Relaxed structures: amorphous Bi53Ta38Ti9 oxide

A learned potential made each cell by melting and quenching, and DFT then relaxed it at 0 K.

A cell of the glass, with its volume free (Bi19O67Ta13Ti3), relaxed in r2SCAN+rVV10:
102
Lattice="11.4968 0 0 0 11.4968 0 0 0 11.4968" pbc="T T T"
O 9.108 4.792 0.191
O 5.151 7.921 0.155
O 2.928 3.616 0.265
Bi 11.307 4.087 0.285
Bi 2.978 8.67 0.276
O 9.856 2.459 0.702
Ta 7.429 3.685 0.798
Bi 4.319 5.215 1.108
Bi 2.499 0.714 1.257
O 6.198 10.7 1.283
O 5.662 3.601 1.441
O 8.16 7.269 1.517
O 7.327 1.574 1.635
O 0.432 1.184 1.84
O 9.565 11.411 1.773
O 1.196 7.933 1.938
Bi 6.189 8.349 1.962
O 2.59 10.243 2.086
Bi 10.489 8.424 2.152
Ta 9.176 1.609 2.34
O 4.761 1.131 2.362
O 0.4 3.862 2.422
O 8.358 3.734 2.476
O 10.493 6.311 2.513
O 3.842 8.046 2.631
O 5.737 6.203 2.804
Ta 6.381 0.327 2.933
O 3.286 5.223 3.036
O 2.411 1.682 3.221
Ti 0.655 2.245 3.439
Ta 2.142 8.879 3.41
Bi 0.792 5.579 3.734
Bi 8.677 5.776 3.696
O 10.273 2.098 3.846
O 6.685 10.133 3.805
O 8.019 1.02 3.951
Bi 4.134 2.542 4.114
Ta 4.323 6.51 4.108
O 0.257 8.879 4.098
O 8.643 8.052 4.224
O 5.499 0.908 4.703
O 2.689 7.478 4.728
O 2.634 10.288 4.662
O 1.352 3.578 4.8
O 5.748 7.78 4.958
O 10.505 5.637 5.082
O 0.626 1.127 5.17
Ta 7.258 8.93 5.266
O 4.303 5.305 5.555
O 9.112 10.317 5.606
Bi 9.336 0.964 5.684
O 3.105 1.59 5.819
O 8.185 4.479 5.811
Ta 1.901 11.357 6.022
Bi 10.579 8.779 6.063
Ta 1.299 2.683 6.558
O 0.608 10.164 6.638
O 6.416 10.208 6.567
O 5.308 3.118 6.687
Bi 5.319 0.708 6.839
O 7.985 8.086 6.871
O 11.085 3.315 7.045
Ti 7.036 3.863 7.032
Bi 3.939 8.566 7.043
O 7.525 1.692 7.074
Bi 9.955 5.106 7.144
O 3.436 10.785 7.185
Ti 4.313 4.616 7.36
O 2.551 3.679 7.531
O 1.338 1.093 7.62
O 6.059 5.282 7.688
O 3.438 6.333 7.866
O 0.264 6.898 8.079
O 8.224 3.684 8.451
Bi 7.466 9.367 8.513
O 5.445 8.514 8.558
O 10.026 9.172 8.554
O 2.588 8.596 8.685
Ta 7.969 1.806 9.052
Ta 1.994 6.679 9.131
O 9.568 1.025 9.195
O 6.623 0.394 9.319
O 4.239 4.169 9.342
Bi 2.31 11.033 9.334
Ta 10.722 7.782 9.546
O 1.416 4.859 9.603
O 9.662 6.212 9.59
O 3.277 1.522 9.745
Bi 5.432 6.675 9.783
Ta 2.657 3.325 9.95
O 7.458 7.609 10.022
O 0.923 7.803 10.416
O 3.17 6.62 10.649
O 0.711 2.394 10.676
O 7.385 2.557 10.726
O 3.994 10.536 10.705
Bi 5.434 0.573 11.196
Bi 10.907 0.62 11.277
Ta 8.491 6.563 11.255
O 1.238 10.888 11.285
O 9.952 7.989 11.358
O 6.796 5.419 11.453

A cell of the glass, with its volume free (Bi17O64Ta13Ti3), relaxed in r2SCAN+rVV10:
97
Lattice="11.2878 0 0 0 11.2878 0 0 0 11.2878" pbc="T T T"
O 5.417 7.476 0.011
Ta 0.855 8.674 0.02
Ta 10.841 1.182 0.123
O 11.009 2.992 0.236
O 7.65 9.317 0.567
Bi 4.103 0.59 0.695
O 8.893 1.221 0.815
O 3.466 5.595 0.782
O 8.321 6.887 0.88
O 10.473 8.897 0.966
Bi 9.442 4.362 1.403
O 6.162 1.141 1.458
O 0.094 0.014 1.588
O 0.102 5.361 1.554
O 2.264 3.19 1.935
O 5.139 3.764 1.894
Ta 8.595 8.422 1.985
Bi 3.462 8.103 2.142
O 1.372 8.724 2.06
Ta 3.451 4.511 2.345
O 3.907 10.281 2.296
O 9.099 10.297 2.608
Ti 9.224 0.982 2.816
O 10.152 2.596 2.811
Ta 11.111 9.846 2.902
O 9.413 5.54 3.298
O 7.267 8.185 3.272
O 2.781 6.081 3.403
O 10.151 8.209 3.373
Bi 5.947 2.361 3.469
Bi 1.024 2.193 3.591
O 7.387 3.948 3.59
Bi 0.178 6.276 3.592
O 10.65 0.242 3.939
O 7.878 1.204 3.891
O 3.083 1.054 3.953
O 4.106 4.143 4.274
O 3.571 8.716 4.349
Ta 3.913 10.726 4.282
O 5.695 11.117 4.333
Bi 5.767 7.051 4.475
O 1.214 4.194 4.586
O 0.937 9.789 4.57
Ta 8.514 4.81 4.861
Bi 7.554 10.105 5.081
Ta 2.826 5.03 5.409
O 10.216 5.849 5.568
O 7.147 5.861 5.646
Ti 0.075 11.049 5.731
O 0.52 1.558 5.773
O 9.044 3.345 5.834
O 6.161 8.495 5.926
O 1.432 6.443 6.022
O 4.066 6.512 6.094
O 3.703 10.511 6.23
O 9.727 10.547 6.245
Bi 2.708 8.377 6.434
O 2.971 3.893 6.82
O 7.089 11.032 6.89
Bi 11.282 3.28 7.042
Ta 11.018 6.443 7.223
O 5.384 1.77 7.439
Bi 7.691 1.974 7.466
O 11.184 8.256 7.516
O 0.778 10.845 7.505
O 9.29 5.92 7.942
Bi 5.673 6.732 7.878
Bi 5.179 10.879 7.871
O 7.055 3.921 8.23
O 0.623 5.269 8.366
Bi 10.08 9.905 8.445
O 1.237 2.311 8.528
O 9.612 3.124 8.52
O 3.948 8.152 8.482
Bi 4.013 2.95 8.621
O 3.27 0.553 8.923
Ta 1.433 0.539 9.092
O 4.574 5.19 9.149
Ta 8.603 4.631 9.167
O 6.347 8.6 9.204
O 7.483 0.909 9.495
O 10.546 0.696 9.643
O 9.168 8.254 9.644
O 7.266 6.089 9.79
O 0.732 9.892 9.883
Ti 4.5 8.679 10.237
O 5.281 2.251 10.545
O 9.936 5.101 10.527
O 0.66 7.081 10.523
Ta 7.613 7.927 10.508
Bi 0.799 4.918 10.738
O 4.905 10.396 10.683
O 7.741 3.515 10.836
O 1.498 0.972 10.981
Ta 7.087 1.782 11.064
Bi 5.483 5.21 11.105
O 2.865 8.671 11.238

A cell of the glass, with its volume free (Bi19O67Ta13Ti3), relaxed in r2SCAN+rVV10:
102
Lattice="11.5917 0 0 0 11.5917 0 0 0 11.5917" pbc="T T T"
Ti 2.8 2.509 0.101
O 8.929 3.911 0.094
Bi 8.993 5.954 0.653
O 0.901 8.501 0.723
Bi 6.674 3.165 0.802
O 7.604 10.28 0.847
O 4.813 11.496 0.848
O 6.91 6.359 0.9
O 10.201 1.617 1.015
O 4.494 2.984 0.998
Bi 1.483 5.71 0.975
O 3.681 6.926 1.21
Ta 5.423 7.456 1.437
O 11.105 4.16 1.83
O 6.995 1.242 2.022
O 2.698 1.768 2.049
Ta 6.367 11.043 2.011
O 0.264 10.873 2.234
Bi 3.044 11.236 2.215
O 5.381 9.211 2.261
Ta 0.216 9.019 2.358
Bi 9.665 0.525 2.743
O 10.063 8.316 2.699
Ta 3.879 3.254 2.834
O 8.486 5.051 2.827
O 2.657 4.594 2.919
O 5.651 4.076 3.023
O 5.825 6.99 3.37
O 4.801 11.473 3.513
Bi 10.199 4.053 3.716
O 1.228 8.317 3.699
O 7.276 10.802 3.74
O 8.78 2.322 3.778
O 11.187 1.213 4.1
Bi 6.832 5.367 4.247
O 4.084 2.473 4.529
O 2.128 0.054 4.646
Bi 6.974 1.489 4.616
Bi 5.816 9.14 4.645
O 10.645 10.152 4.648
Ta 9.85 8.328 4.683
O 10.084 6.416 4.764
Bi 2.285 6.413 4.877
O 8.073 8.426 5.166
Ta 0.358 11.527 5.266
Bi 3.975 0.321 5.726
O 3.81 9.709 5.731
O 3.88 5.184 5.843
O 6.158 3.272 5.946
O 0.679 5.396 5.883
O 8.103 0.828 6.337
Ta 4.32 3.464 6.332
O 5.792 7.407 6.335
O 10.744 8.184 6.375
O 2.862 2.213 6.629
O 2.425 7.579 6.624
O 6.572 10.046 6.699
O 0.961 10.055 6.684
O 0.157 1.022 6.76
Ta 10.77 6.203 6.769
Ti 7.625 8.422 7.182
O 8.716 6.808 7.257
Ta 2.809 9.272 7.339
O 9.9 4.683 7.51
Bi 9.735 2.222 7.835
O 3.066 11.309 7.791
Ta 7.472 11.399 7.886
Ta 5.177 6.91 8.045
O 8.688 9.62 7.97
O 6.395 5.366 8.143
O 6.045 1.092 8.224
O 4.52 3.437 8.229
O 0.116 6.719 8.314
Bi 11.295 9.456 8.344
Bi 1.755 1.34 8.389
O 4.251 8.683 8.446
Ti 8.268 5.39 8.477
O 7.966 3.394 8.601
O 3.668 6.06 8.721
O 8.95 0.522 8.826
O 6.722 7.885 8.762
O 1.726 9.035 9.039
Ta 6.148 3.097 9.154
Bi 1.653 5.333 9.2
O 0.334 11.418 9.21
O 6.783 10.581 9.629
O 10.614 2.61 9.762
O 8.644 6.104 10.022
Bi 4.89 0.068 10.199
O 3.401 1.785 10.191
O 6.052 4.275 10.536
O 6.237 1.763 10.645
O 1.802 6.763 10.679
Bi 7.518 8.926 10.661
Bi 2.769 8.686 10.901
O 0.004 4.86 11.061
O 5.575 8.441 11.337
O 2.511 4.25 11.362
Bi 0.206 11.557 11.365
O 0.942 2.015 11.488
Ta 10.728 3.193 11.546
O 2.244 10.934 11.509

A cell of the glass, with its volume free (Bi17O64Ta13Ti3), relaxed in r2SCAN+rVV10:
97
Lattice="11.3521 0 0 0 11.3521 0 0 0 11.3521" pbc="T T T"
O 5.402 8.248 0.027
O 10.324 1.582 0.341
O 7.252 6.065 0.299
O 0.895 7.676 0.397
O 5.955 10.866 0.522
O 4.171 1.835 0.61
Ta 11.268 5.981 0.633
Ta 2.052 9.155 0.719
O 3.577 10.535 0.706
O 0.681 10.508 0.766
O 10.016 4.33 0.901
O 8.301 0.246 1.235
Ta 10.15 11.029 1.398
O 1.529 2.682 1.496
Bi 7.116 3.367 1.538
O 4.488 6.283 1.466
Bi 8.382 7.907 1.51
Bi 2.743 4.52 1.789
Ta 4.847 0.297 1.95
O 10.001 6.616 2.231
O 2.713 8.518 2.314
O 9.8 9.453 2.298
O 0.791 5.368 2.36
O 6.003 1.732 2.499
Bi 10.814 2.803 2.792
O 3.131 0.618 2.873
O 10.463 0.628 2.982
O 6.246 4.657 3.018
Bi 4.518 7.64 3.128
O 8.478 3.326 3.235
O 5.464 10.567 3.336
O 7.231 7.761 3.38
O 3.399 3.488 3.813
O 0.991 2.079 4.222
O 3.251 6.307 4.156
Ta 2.907 1.798 4.327
Bi 10.809 6.205 4.256
Ta 7.411 4.452 4.486
Bi 6.659 0.604 4.68
O 10.625 3.933 4.803
O 8.652 5.885 4.783
Ti 8.034 8.022 4.967
O 9.854 8.19 4.97
Bi 10.245 10.447 5.109
O 4.615 1.327 5.151
O 7.861 9.87 5.282
O 7.136 2.892 5.545
O 5.999 5.409 5.532
O 0.918 9.727 5.471
Bi 3.652 4.926 5.654
Ta 0.535 3.085 6.011
O 1.484 4.743 6.07
O 10.739 1.255 6.205
O 2.343 2.12 6.239
O 3.57 10.359 6.474
O 7.098 7.679 6.595
O 6.397 0.392 6.902
Ta 1.933 9.735 6.998
Ti 6.28 6.202 7.243
O 4.353 6.488 7.284
Bi 4.305 0.923 7.366
O 9.923 10.228 7.378
O 7.569 4.905 7.612
Bi 7.635 2.671 7.733
Bi 7.622 9.843 7.714
O 11.274 3.276 7.775
O 2.044 8.018 7.823
Bi 10.697 0.759 8.244
O 1.289 10.973 8.221
O 5.611 2.784 8.44
Ti 3.665 7.565 8.654
O 4.749 9.009 8.674
O 8.811 8.015 8.778
O 8.353 0.505 9.03
Bi 1.564 4.429 9.195
O 6.247 6.504 9.209
Bi 8.393 5.968 9.615
O 4.538 0.345 9.689
O 3.15 2.828 9.733
Bi 10.512 8.752 9.705
O 8.714 3.311 9.772
O 6.769 9.946 9.878
O 3.744 6.326 9.992
O 0.661 2.694 10.077
O 10.895 5.118 10.07
Ta 4.989 2.556 10.295
O 2.933 8.939 10.36
Ta 4.778 9.925 10.451
Ta 10.267 3.227 10.737
Ta 7.651 0.042 10.774
O 6.71 1.752 10.799
O 9.461 10.234 10.866
O 5.317 4.239 11.061
Ta 5.387 6.372 11.105
O 9.865 7.213 11.12
Bi 2.068 1.391 11.276
O 1.594 5.126 11.327

A cell of the glass, with its volume free (Bi19O67Ta13Ti3), relaxed in r2SCAN+rVV10:
102
Lattice="11.5538 0 0 0 11.5538 0 0 0 11.5538" pbc="T T T"
O 3.425 4.046 0.033
Ta 9.926 5.989 0.01
Bi 10.213 9.472 0.112
O 6.963 1.712 0.179
O 10.12 3.152 0.245
Ti 8.276 0.585 0.316
Bi 4.803 2.506 0.586
Bi 3.679 8.027 0.616
O 3.097 0.061 0.946
Bi 1.806 4.936 1.005
O 0.405 0.975 1.067
O 10.346 7.596 1.087
Bi 6.221 5.646 1.267
O 7.841 10.782 1.549
O 9.315 1.387 1.846
O 10.1 5.27 1.819
O 3.908 6.267 1.767
O 5.709 8.512 2.021
Ta 9.809 3.381 2.162
Bi 5.673 10.653 2.248
O 5.486 3.794 2.296
O 10.571 9.975 2.306
O 0.138 3.319 2.636
O 7.977 3.872 2.57
Bi 1.538 11.438 2.594
O 2.458 8.415 3.213
O 2.912 4.246 3.274
O 8.411 7.99 3.286
Bi 10.51 8.079 3.307
Bi 8.954 11.412 3.34
O 7.055 1.304 3.532
O 1.895 1.739 3.748
Ta 6.613 3.065 3.714
O 5.954 6.187 3.693
Bi 3.737 6.37 3.917
Ta 6.57 8.044 3.915
O 3.888 10.953 3.923
O 6.743 10.057 4.047
O 11.16 0.525 4.09
O 9.822 2.891 4.215
O 4.821 2.405 4.395
Ta 0.135 2.455 4.399
O 4.744 8.37 4.594
Ti 3.009 9.281 4.69
Ta 3.106 3.201 4.808
O 10.38 9.65 5.032
O 1.422 10.38 5.009
O 7.11 3.728 5.432
O 1.173 3.659 5.464
Bi 4.733 0.316 5.675
O 7.169 7.653 5.724
Ta 11.438 11.095 5.837
O 3.609 4.634 5.926
O 2.585 7.996 6.034
O 0.039 1.548 6.242
O 3.117 1.619 6.212
Bi 8.441 9.464 6.283
O 3.688 10.177 6.559
Bi 8.669 3.28 6.875
O 8.796 5.529 6.901
Bi 1.777 5.801 6.889
Bi 6.615 5.897 7.001
O 9.74 11.255 6.995
O 9.777 8.189 7.351
O 0.881 11.164 7.562
Ta 3.266 8.723 7.771
Bi 1.518 1.779 7.866
O 11.337 5.885 8.116
O 3.276 6.755 8.12
O 7.105 4.001 8.207
O 7.613 10.132 8.217
O 1.323 8.576 8.338
O 8.262 1.567 8.416
Ta 9.559 6.675 8.389
O 5.058 8.605 8.395
O 1.831 4.372 8.568
O 7.535 6.969 8.65
Ta 8.905 11.44 8.875
O 11.221 2.673 9.048
Ta 0.828 10.107 9.307
O 2.931 10.154 9.259
O 10.493 10.275 9.271
Ti 0.162 4.437 9.46
O 9.701 4.944 9.659
Bi 6.577 8.744 9.842
Bi 3.999 5.392 9.873
O 1.282 0.483 10.054
O 4.248 1.353 10.123
Bi 7.857 3.556 10.227
O 9.712 7.502 10.198
O 7.911 10.896 10.497
O 9.798 0.85 10.589
Ta 3.541 11.338 10.698
Ta 11.506 1.798 11.047
O 1.068 3.316 11.021
O 0.147 5.576 10.996
O 2.563 6.487 11.032
O 5.224 7.04 10.96
O 5.872 4.116 11.113
O 0.747 9.497 11.135
O 4.999 10.219 11.054
O 8.093 5.466 11.493

A cell of the glass, with its volume free (Bi17O64Ta13Ti3), relaxed in r2SCAN+rVV10:
97
Lattice="11.6964 0 0 0 11.6964 0 0 0 11.6964" pbc="T T T"
Bi 7.544 0.013 0.138
O 1.737 7.46 0.15
Ta 8.688 3.745 0.236
O 4.276 8.285 0.178
O 9.516 11.024 0.221
Bi 0.336 2.021 0.438
Bi 3.66 3.315 0.482
O 3.933 11.037 0.534
Bi 11.577 6.379 0.598
O 2.141 0.891 0.698
O 1.592 3.686 1.14
O 9.408 2.361 1.163
O 7.1 4.047 1.291
O 9.46 5.23 1.293
Bi 5.484 9.494 1.43
O 4.636 5.071 1.549
Ta 6.369 5.82 1.505
O 10.987 8.205 1.534
O 0.709 10.475 1.774
Ti 2.476 11.011 1.805
Bi 3.387 6.923 2.154
Bi 9.978 10.304 2.153
O 5.605 7.457 2.328
O 2.773 9.143 2.432
O 11.617 1.536 2.544
Ti 0.902 8.661 2.573
O 8.108 8.969 2.58
O 1.102 6.764 2.897
O 7.65 6.068 3.004
O 9.037 0.463 3.211
Ti 9.386 5.014 3.185
O 2.824 0.245 3.251
O 11.08 4.124 3.343
Ta 9.973 2.026 3.45
Bi 1.526 4.217 3.485
O 8.651 3.451 3.71
Ta 8.176 7.754 3.988
O 3.63 6.125 4.173
O 0.472 9.163 4.205
O 9.678 6.472 4.275
Bi 1.277 0.275 4.686
O 1.552 2.407 4.863
O 9.346 8.915 5.072
O 6.777 7.881 5.175
O 10.487 1.864 5.259
Bi 0.265 7.33 5.482
O 1.342 5.03 5.621
O 3.908 3.983 5.763
O 3.022 0.049 5.935
Ta 3.352 5.828 5.997
O 2.281 7.449 6.205
Bi 0.462 3.269 6.54
Bi 4.179 2.158 6.778
O 5.016 6.485 6.788
Bi 5.759 8.627 6.901
Ta 9.294 9.548 6.868
O 7.484 9.95 6.945
O 11.361 8.852 7.008
Bi 8.977 1.705 7.31
O 9.946 11.225 7.337
O 0.817 11.57 7.506
Bi 2.651 10.495 7.582
O 6.785 2.042 7.744
O 2.231 2.633 7.673
O 9.725 3.76 7.731
O 11.061 6.321 7.811
O 3.098 5.254 8.03
O 9.251 8.353 8.332
O 6.567 7.665 8.619
O 3.618 0.302 8.743
O 4.645 3.092 8.788
Ta 11.329 8.034 8.81
Bi 5.181 5.845 8.902
Ta 10.187 5.039 9.007
Ta 11.361 11.581 8.998
O 10.224 1.384 9.099
Ta 2.419 3.9 9.199
O 0.609 4.335 9.173
O 4.011 7.558 9.249
O 1.423 7.994 9.194
O 8.504 5.771 9.316
Ta 6.21 2.054 9.545
O 11.026 9.818 9.594
O 7.294 0.461 9.8
O 1.039 0.336 10.171
Bi 8.037 7.763 10.157
O 2.746 10.107 10.226
O 10.703 6.899 10.319
O 2.503 2.351 10.449
O 7.355 3.173 10.514
Ta 2.896 8.268 10.547
Ta 3.129 0.354 10.656
O 10.152 4.071 10.713
O 3.401 4.808 10.661
O 4.874 1.327 10.82
O 6.738 6.435 11.509
O 6.848 9.716 11.52
